Relaxed surfaces of Au2O3 (Fdd2)

Miller indices refer to the conventional cell with roughly a = 10.5 Å, b = 12.8 Å, c = 3.8 Å. A slab's termination, or an adsorbate's site, needn't be the most stable one. Unless it was free, the lattice is the bulk crystal's, which may come from another functional.

A (111) slab (12 Au and 18 O atoms), relaxed in r2SCAN with the first 10 atoms held:
30
Lattice="5.6197 0 0 0.6789 6.6909 0 0 0 24.3201" pbc="T T F"
O 3.569 3.656 10.633
Au 1.825 4.037 11.433
O 0.081 0.06 11.514
O 3.171 1.127 11.623
Au 4.635 6.005 11.993
Au 4.459 2.643 12.051
O 5.61 4.259 12.371
O 2.8 5.322 12.674
Au 0.97 0.174 13.253
O 5.302 1.688 13.687
O 4.782 4.508 7.135
O 1.43 1.005 8.005
Au 3.106 4.958 7.993
O 4.538 2.07 8.209
Au 5.293 0.301 8.492
Au 5.779 3.561 8.517
O 1.272 5.208 8.841
O 4.165 6.312 9.189
Au 2.333 1.163 9.724
O 1.054 2.676 10.165
O 2.19 2.666 14.172
O 4.963 5.609 14.884
Au 0.455 3.022 14.985
O 1.812 0.11 15.147
Au 3.235 4.948 15.5
Au 3.098 1.629 15.582
O 4.231 3.236 15.937
O 1.425 4.339 16.214
Au 5.861 5.947 16.582
O 4.026 0.703 17.067

A (100) slab (12 Au and 18 O atoms), relaxed in r2SCAN:
30
Lattice="3.9066 0 0 -1.9533 6.4353 0 0 0 29.8542" pbc="T T F"
Au -1.354 5.461 7.949
O 0.296 0.992 8.066
O 2.8 3.499 8.226
O 0.603 5.43 8.451
Au 2.922 0.697 9.566
Au 0.152 3.78 9.704
O -0.485 2.205 10.758
O 1.714 0.001 10.98
O 1.53 4.265 11.173
Au 2.018 2.641 12.216
Au 1.018 5.846 12.367
O 2.444 1.049 13.407
O 0.776 3.208 13.611
O -1.457 5.375 13.805
Au 1.022 0.584 14.835
Au 1.998 3.802 15.019
O 1.473 2.157 16.049
O 1.752 6.426 16.243
O -0.486 4.267 16.447
Au 0.041 2.628 17.487
Au -0.912 5.859 17.638
O 0.553 1.047 18.681
O 2.69 3.219 18.874
O 0.492 5.423 19.097
Au 3.082 0.562 20.151
Au -0.008 3.915 20.289
O -0.374 2.213 21.403
O 1.823 0.281 21.628
O 1.273 4.21 21.788
Au 1.576 2.243 21.905

A (101) slab (24 Au and 36 O atoms), relaxed in r2SCAN with the first 28 atoms held:
60
Lattice="5.6197 0 0 0 12.8707 0 0 0 25.0217" pbc="T T F"
O 4.252 4.274 10.448
O 1.442 5.379 10.448
O 1.813 1.056 10.586
Au 3.101 2.632 10.583
Au 0.291 7.021 10.583
O 4.623 8.597 10.586
O 4.342 0 10.773
O 1.533 9.653 10.773
Au 5.408 10.239 11.438
Au 2.598 12.285 11.438
O 3.573 10.709 12.279
O 0.763 11.815 12.279
Au 5.232 0.586 12.414
O 3.944 2.162 12.417
O 1.134 7.491 12.417
Au 2.422 9.067 12.414
O 0.854 3.218 12.605
O 3.664 6.435 12.605
Au 4.729 3.804 13.27
Au 1.919 5.849 13.27
O 2.894 4.274 14.111
O 0.084 5.379 14.111
O 0.456 1.056 14.249
Au 1.743 2.632 14.246
Au 4.553 7.021 14.246
O 3.265 8.597 14.249
O 2.985 0 14.436
O 0.175 9.653 14.436
O 5.43 0.106 7.227
O 2.62 9.547 7.227
Au 0.928 10.198 7.915
Au 3.738 12.325 7.915
O 4.753 10.692 8.706
O 1.943 11.832 8.706
Au 0.854 0.642 8.787
Au 3.664 9.011 8.787
O 5.286 2.178 8.904
O 2.202 3.201 8.95
O 5.012 6.452 8.95
O 2.476 7.475 8.904
Au 0.466 3.785 9.637
Au 3.276 5.868 9.637
Au 4.053 10.244 15.105
Au 1.244 12.28 15.105
O 2.225 10.732 15.962
O 5.035 11.792 15.962
Au 3.897 0.566 16.08
O 2.617 2.16 16.086
O 5.427 7.493 16.086
Au 1.088 9.087 16.08
O 5.092 3.37 16.161
O 2.282 6.283 16.161
Au 3.368 3.839 16.935
Au 0.558 5.814 16.935
Au 0.369 2.558 17.691
Au 3.179 7.095 17.691
O 4.832 1.038 17.763
O 1.542 4.217 17.775
O 4.352 5.436 17.775
O 2.022 8.615 17.763

A (001) slab (24 Au and 36 O atoms), relaxed in r2SCAN with the first 25 atoms held:
60
Lattice="8.3174 0 0 1.6408 8.154 0 0 0 26.6432" pbc="T T F"
O 4.159 0 11.017
Au 6.974 0.715 11.27
Au 2.984 7.439 11.27
O 1.798 1.216 11.72
O 8.16 6.938 11.72
O 4.979 4.077 11.993
Au 3.723 1.458 12.246
Au 6.236 6.696 12.246
O 5.706 1.523 12.697
O 4.253 6.631 12.697
O 0.82 4.077 12.97
Au 6.322 3.362 13.223
Au 3.636 4.792 13.223
O 3.181 2.861 13.673
O 6.777 5.293 13.673
O 0 0 13.947
Au 1.257 2.619 14.2
Au 8.702 5.535 14.2
O 7.591 2.554 14.65
O 2.367 5.6 14.65
O 4.159 0 14.923
Au 6.974 0.715 15.176
Au 2.984 7.439 15.176
O 1.798 1.216 15.627
O 8.16 6.938 15.627
O 4.159 0 7.288
O 4.979 4.077 8.131
Au 3.766 1.468 8.469
Au 6.192 6.686 8.469
O 5.663 1.536 9.029
O 0.82 4.077 9.047
O 4.295 6.618 9.029
Au 6.303 3.339 9.357
Au 3.655 4.815 9.357
O 3.159 2.889 9.796
O 6.799 5.265 9.796
O 0 0 10.04
Au 1.25 2.613 10.276
Au 8.708 5.541 10.276
O 7.601 2.549 10.754
O 2.358 5.605 10.754
O 4.979 4.077 15.901
Au 3.723 1.461 16.159
Au 6.235 6.693 16.159
O 5.703 1.526 16.607
O 4.255 6.628 16.607
O 0.82 4.077 16.884
Au 6.334 3.377 17.132
Au 3.624 4.777 17.132
O 0 0 17.592
O 3.207 2.855 17.601
O 6.752 5.299 17.601
Au 1.273 2.618 18.109
Au 8.685 5.536 18.109
O 7.592 2.535 18.535
O 2.366 5.619 18.535
Au 6.985 0.624 18.886
Au 2.973 7.53 18.886
O 1.859 1.166 19.341
O 8.1 6.988 19.341
